Relaxed structures: P63mc AlN(10-10) on Pnma ScAlO3(110)

3 cells of AlN(10-10) on 1 of ScAlO3(110), with [0001] along [001]; the film is strained by −0.9% and −4.5% in the plane and +1.7% along its normal. The learned potential PET-MAD placed the film on the substrate, for up to three pairs of terminations. DFT then relaxed up to 6 Å on each side of the interface, with the rest of the substrate held and the rest of the film rigid, and the same atoms of each slab alone.

The interface (60 Al, 42 N, 54 O and 18 Sc atoms), relaxed in r2SCAN+rVV10:
174
Lattice="4.9255 0 0 0 8.8816 0 0 0 51.2" pbc="T T F"
O 1.853 6.829 6.63
Sc 0.083 6.394 7.124
O 4.201 8.263 7.073
O 3.869 4.434 7.22
Al 2.651 7.757 7.882
Al 0.103 3.493 8.115
O 1.282 2.21 8.227
Sc 0.035 0.516 8.602
O 0.82 5.021 8.732
O 3.518 6.539 8.941
Sc 2.766 4.671 9.038
O 1.039 7.615 8.996
O 2.977 0.311 9.074
O 3.895 2.799 9.331
Al 2.361 1.868 9.896
Al 0.09 6.303 10.007
O 0.885 0.933 10.539
O 1.83 3.464 10.735
Sc 2.368 8.005 10.759
O 4.013 4.973 10.951
O 1.533 6.104 11.114
O 4.342 7.624 11.206
Sc 4.799 3.058 11.322
O 3.37 1.282 11.497
Al 2.453 4.769 12.032
Al 4.916 0.327 12.075
O 1.522 8.266 12.636
Sc 0.104 6.443 12.829
O 0.585 1.919 12.942
O 3.404 3.487 13.101
O 0.941 4.528 13.147
O 3.048 6.096 13.306
Sc 2.567 1.573 13.419
O 3.984 8.63 13.613
Al 0 3.24 14.18
Al 2.463 7.68 14.18
O 0.941 6.73 14.748
Sc 2.359 4.907 14.941
O 1.878 0.383 15.055
O 3.984 1.951 15.214
O 1.522 2.992 15.259
O 4.34 4.56 15.418
Sc 4.822 0.036 15.532
O 3.404 7.094 15.725
Al 2.463 1.703 16.293
Al 0 6.144 16.293
O 1.522 5.194 16.86
Sc 0.104 3.37 17.054
O 0.585 7.729 17.167
O 3.404 0.415 17.326
O 0.941 1.456 17.372
O 3.048 3.023 17.531
Sc 2.567 7.382 17.644
O 3.984 5.558 17.837
Al 0 0.167 18.405
Al 2.463 4.608 18.405
O 0.941 3.658 18.973
Sc 2.359 1.834 19.166
O 1.878 6.193 19.279
O 3.984 7.76 19.438
O 1.522 8.802 19.484
O 4.34 1.488 19.643
Sc 4.822 5.846 19.756
O 3.404 4.022 19.95
Al 4.92 3.063 20.514
Al 2.493 7.552 20.561
O 1.589 2.142 21.02
Sc 0.161 0.399 21.337
O 0.511 4.68 21.375
O 3.435 6.207 21.584
Sc 2.457 4.352 21.741
O 0.941 7.355 21.664
O 3.131 8.803 21.843
O 4.122 2.429 22.091
Al 2.596 1.564 22.615
Al 0.015 6.054 22.602
O 1.103 0.685 23.206
O 1.919 3.157 23.255
O 1.525 5.701 23.522
Sc 2.209 7.782 23.557
Sc 0.098 2.46 24.136
O 4.197 7.18 24.143
O 4.058 4.423 24.168
O 3.636 0.961 24.333
Al 2.3 4.285 24.612
Al 4.566 8.635 25.262
Sc 4.89 5.727 25.507
O 1.387 8.246 25.491
O 1.487 2.979 25.589
O 1.931 5.508 25.846
N 4.018 8.46 27.05
Al 2.174 2.624 27.213
N 4.001 2.619 27.189
Al 2.136 8.471 27.154
N 4.151 5.559 27.377
Al 2.312 5.525 27.533
Al 4.587 1.14 28.047
N 1.552 1.08 28.084
Al 4.665 3.989 28.208
N 1.617 7.069 28.249
Al 4.67 7.085 28.231
N 1.607 4.031 28.302
Al 2.16 1.101 29.909
N 4.049 1.088 29.892
Al 2.193 4.039 30.047
N 4.061 4.058 30.003
N 4.059 7.043 29.987
Al 2.188 7.051 30.032
N 1.588 2.547 30.944
Al 4.634 2.559 30.91
Al 4.649 5.543 30.928
N 1.589 8.532 30.94
Al 4.638 8.53 30.921
N 1.601 5.552 30.953
Al 2.181 2.585 32.722
N 4.057 2.585 32.706
Al 2.181 5.545 32.722
N 4.057 5.545 32.706
Al 2.181 8.506 32.722
N 4.057 8.506 32.706
N 1.595 1.105 33.675
Al 4.644 1.105 33.658
N 1.595 4.066 33.675
Al 4.644 4.065 33.658
N 1.595 7.026 33.675
Al 4.644 7.026 33.658
N 4.057 1.105 35.439
N 4.057 4.065 35.439
N 4.057 7.026 35.439
Al 2.181 1.105 35.455
Al 2.181 4.065 35.455
Al 2.181 7.026 35.455
N 1.595 2.585 36.408
Al 4.644 2.585 36.391
N 1.595 5.546 36.408
Al 4.644 5.545 36.391
N 1.595 8.506 36.408
Al 4.644 8.506 36.391
Al 2.181 2.585 38.188
N 4.057 2.585 38.172
Al 2.181 5.545 38.188
N 4.057 5.545 38.172
Al 2.181 8.506 38.188
N 4.057 8.506 38.172
N 1.595 1.105 39.141
Al 4.644 1.105 39.124
N 1.595 4.066 39.141
Al 4.644 4.065 39.124
N 1.595 7.026 39.141
Al 4.644 7.026 39.124
Al 2.171 1.104 40.928
N 4.05 1.104 40.903
Al 2.171 4.064 40.928
N 4.05 4.064 40.903
Al 2.171 7.025 40.928
N 4.05 7.025 40.903
Al 4.658 2.584 41.816
Al 4.658 5.544 41.816
Al 4.658 8.505 41.816
N 1.596 2.584 41.873
N 1.596 5.545 41.873
N 1.596 8.505 41.873
N 4.029 2.583 43.637
N 4.029 5.544 43.637
N 4.029 8.505 43.637
Al 2.156 2.583 43.732
Al 2.156 5.544 43.732
Al 2.156 8.505 43.732
Al 4.771 1.104 44.357
Al 4.771 4.064 44.357
Al 4.771 7.025 44.357
N 1.581 1.103 44.585
N 1.581 4.063 44.585
N 1.581 7.024 44.585

The strained slab of P63mc AlN(10-10) alone (42 Al and 42 N atoms), relaxed in r2SCAN+rVV10:
84
Lattice="4.9255 0 0 0 8.8816 0 0 0 30.72" pbc="T T F"
N 4.053 2.596 6.682
N 4.053 5.556 6.682
N 4.053 8.517 6.682
Al 2.321 2.596 6.92
Al 2.321 5.556 6.92
Al 2.321 8.517 6.92
Al 4.628 1.115 7.538
Al 4.628 4.076 7.538
Al 4.628 7.037 7.538
N 1.576 1.115 7.644
N 1.576 4.076 7.644
N 1.576 7.037 7.644
N 4.066 1.116 9.399
N 4.066 4.077 9.399
N 4.066 7.037 9.399
Al 2.201 1.116 9.459
Al 2.201 4.077 9.459
Al 2.201 7.037 9.459
Al 4.642 2.596 10.346
Al 4.642 5.557 10.346
Al 4.642 8.517 10.346
N 1.597 2.596 10.38
N 1.597 5.557 10.38
N 1.597 8.517 10.38
N 4.066 2.597 12.142
N 4.066 5.557 12.142
N 4.066 8.518 12.142
Al 2.19 2.597 12.159
Al 2.19 5.557 12.159
Al 2.19 8.518 12.159
N 1.604 1.117 13.111
Al 4.653 1.116 13.095
N 1.604 4.077 13.111
Al 4.653 4.077 13.095
N 1.604 7.038 13.111
Al 4.653 7.037 13.095
Al 2.19 1.117 14.892
N 4.066 1.116 14.875
Al 2.19 4.077 14.892
N 4.066 4.077 14.875
Al 2.19 7.038 14.892
N 4.066 7.037 14.875
N 1.604 2.597 15.844
Al 4.653 2.597 15.828
N 1.604 5.558 15.844
Al 4.653 5.557 15.828
N 1.604 8.518 15.844
Al 4.653 8.518 15.828
Al 2.19 2.597 17.625
N 4.066 2.597 17.608
Al 2.19 5.557 17.625
N 4.066 5.557 17.608
Al 2.19 8.518 17.625
N 4.066 8.518 17.608
N 1.604 1.117 18.577
Al 4.653 1.116 18.561
N 1.604 4.077 18.577
Al 4.653 4.077 18.561
N 1.604 7.038 18.577
Al 4.653 7.037 18.561
N 4.06 1.116 20.339
N 4.06 4.076 20.339
N 4.06 7.037 20.339
Al 2.181 1.116 20.364
Al 2.181 4.076 20.364
Al 2.181 7.037 20.364
N 1.605 2.596 21.309
Al 4.667 2.596 21.253
N 1.605 5.557 21.309
Al 4.667 5.556 21.253
N 1.605 8.517 21.309
Al 4.667 8.517 21.253
N 4.039 2.595 23.073
N 4.039 5.556 23.073
N 4.039 8.516 23.073
Al 2.166 2.595 23.168
Al 2.166 5.556 23.168
Al 2.166 8.516 23.168
Al 4.781 1.116 23.793
Al 4.781 4.076 23.793
Al 4.781 7.037 23.793
N 1.59 1.115 24.022
N 1.59 4.075 24.022
N 1.59 7.036 24.022

The interface (60 Al, 42 N, 54 O and 18 Sc atoms), relaxed in r2SCAN+rVV10:
174
Lattice="4.9255 0 0 0 8.8816 0 0 0 51.84" pbc="T T F"
O 2.222 8.846 6.747
Sc 2.658 1.879 6.931
O 4.632 1.795 7.092
O 3.269 3.928 7.364
Al 4.838 3.369 8.086
Al 2.444 7.834 8.116
O 1.549 2.369 8.581
O 0.601 4.911 8.72
Sc 0.146 0.689 8.815
O 3.297 6.521 8.923
O 0.899 7.657 8.985
Sc 2.523 4.582 9.14
O 3.107 0.279 9.206
O 4.035 2.71 9.586
Al 4.898 6.27 9.894
Al 2.482 1.861 10.168
O 0.993 0.883 10.674
O 1.874 3.455 10.925
Sc 2.352 7.919 10.878
O 3.973 5.014 11.031
O 1.473 6.071 11.114
O 4.327 7.622 11.269
Sc 4.834 3.153 11.455
O 3.418 1.281 11.647
Al 2.46 4.788 12.12
Al 4.923 0.325 12.176
O 1.522 8.266 12.73
Sc 0.104 6.443 12.923
O 0.585 1.919 13.037
O 3.404 3.487 13.196
O 0.941 4.528 13.241
O 3.048 6.096 13.4
Sc 2.567 1.573 13.514
O 3.984 8.63 13.707
Al 0 3.24 14.275
Al 2.463 7.68 14.275
O 0.941 6.73 14.842
Sc 2.359 4.907 15.036
O 1.878 0.383 15.149
O 3.984 1.951 15.308
O 1.522 2.992 15.354
O 4.34 4.56 15.513
Sc 4.822 0.036 15.626
O 3.404 7.094 15.819
Al 2.463 1.703 16.387
Al 0 6.144 16.387
O 1.522 5.194 16.955
Sc 0.104 3.37 17.148
O 0.585 7.729 17.261
O 3.404 0.415 17.42
O 0.941 1.456 17.466
O 3.048 3.023 17.625
Sc 2.567 7.382 17.738
O 3.984 5.558 17.931
Al 0 0.167 18.499
Al 2.463 4.608 18.499
O 0.941 3.658 19.067
Sc 2.359 1.834 19.26
O 1.878 6.193 19.373
O 3.984 7.76 19.533
O 1.522 8.802 19.578
O 4.34 1.488 19.737
Sc 4.822 5.846 19.851
O 3.404 4.022 20.044
Al 0.001 3.075 20.647
Al 2.456 7.521 20.598
O 1.509 2.092 21.172
Sc 0.094 0.33 21.372
O 0.593 4.697 21.465
O 3.375 6.264 21.648
O 0.931 7.289 21.72
Sc 2.572 4.312 21.893
O 3.049 8.855 21.86
O 3.985 2.44 22.178
Al 2.447 1.575 22.75
Al 4.917 5.979 22.815
O 0.998 0.526 23.371
Sc 2.379 7.603 23.384
O 1.746 3.18 23.499
O 3.933 4.675 23.57
O 1.539 5.805 23.911
O 4.24 7.274 23.974
Sc 4.718 2.833 24.273
O 3.423 0.959 24.388
Al 2.486 4.476 24.607
Al 4.816 8.768 24.646
O 3.289 3.332 25.551
O 0.725 2.581 26.095
O 0.836 8.727 26.063
Sc 2.467 1.554 26.268
N 3.201 5.64 27.666
Al 0.153 8.643 27.736
N 3.236 8.725 27.693
Al 0.108 2.684 27.797
N 3.216 2.587 27.949
Al 0.025 5.655 27.977
Al 2.643 7.169 28.523
Al 2.629 4.169 28.631
N 0.795 1.204 28.731
N 0.75 4.17 28.698
N 0.761 7.155 28.662
Al 2.672 1.147 28.892
N 3.214 7.146 30.41
Al 0.191 1.211 30.522
Al 0.163 4.169 30.511
N 3.216 4.181 30.467
Al 0.169 7.151 30.483
N 3.255 1.196 30.609
N 0.757 5.665 31.439
Al 2.643 5.669 31.406
N 0.771 2.701 31.458
Al 2.646 2.716 31.453
N 0.773 8.604 31.458
Al 2.646 8.577 31.458
Al 0.179 2.694 33.238
N 3.228 2.694 33.222
Al 0.179 5.655 33.238
N 3.228 5.654 33.222
Al 0.179 8.615 33.238
N 3.228 8.615 33.222
N 0.765 1.214 34.191
Al 2.641 1.214 34.175
N 0.765 4.175 34.191
Al 2.641 4.174 34.175
N 0.765 7.135 34.191
Al 2.641 7.135 34.175
Al 0.179 1.214 35.971
N 3.228 1.214 35.955
Al 0.179 4.174 35.971
N 3.228 4.174 35.955
Al 0.179 7.135 35.971
N 3.228 7.135 35.955
N 0.765 2.694 36.924
Al 2.641 2.694 36.907
N 0.765 5.655 36.924
Al 2.641 5.654 36.907
N 0.765 8.615 36.924
Al 2.641 8.615 36.907
Al 0.179 2.694 38.704
N 3.228 2.694 38.688
Al 0.179 5.655 38.704
N 3.228 5.654 38.688
Al 0.179 8.615 38.704
N 3.228 8.615 38.688
Al 2.641 1.214 39.64
Al 2.641 4.174 39.64
Al 2.641 7.135 39.64
N 0.765 1.214 39.657
N 0.765 4.175 39.657
N 0.765 7.135 39.657
Al 0.188 1.213 41.444
N 3.235 1.213 41.419
Al 0.188 4.173 41.444
N 3.235 4.173 41.419
Al 0.188 7.134 41.444
N 3.235 7.134 41.419
Al 2.627 2.693 42.332
Al 2.627 5.654 42.332
Al 2.627 8.614 42.332
N 0.764 2.693 42.389
N 0.764 5.654 42.389
N 0.764 8.614 42.389
Al 0.203 2.692 44.248
N 3.256 2.692 44.153
Al 0.203 5.653 44.248
N 3.256 5.653 44.153
Al 0.203 8.614 44.248
N 3.256 8.614 44.153
Al 2.513 1.213 44.873
Al 2.513 4.173 44.873
Al 2.513 7.134 44.873
N 0.779 1.212 45.101
N 0.779 4.172 45.101
N 0.779 7.133 45.101
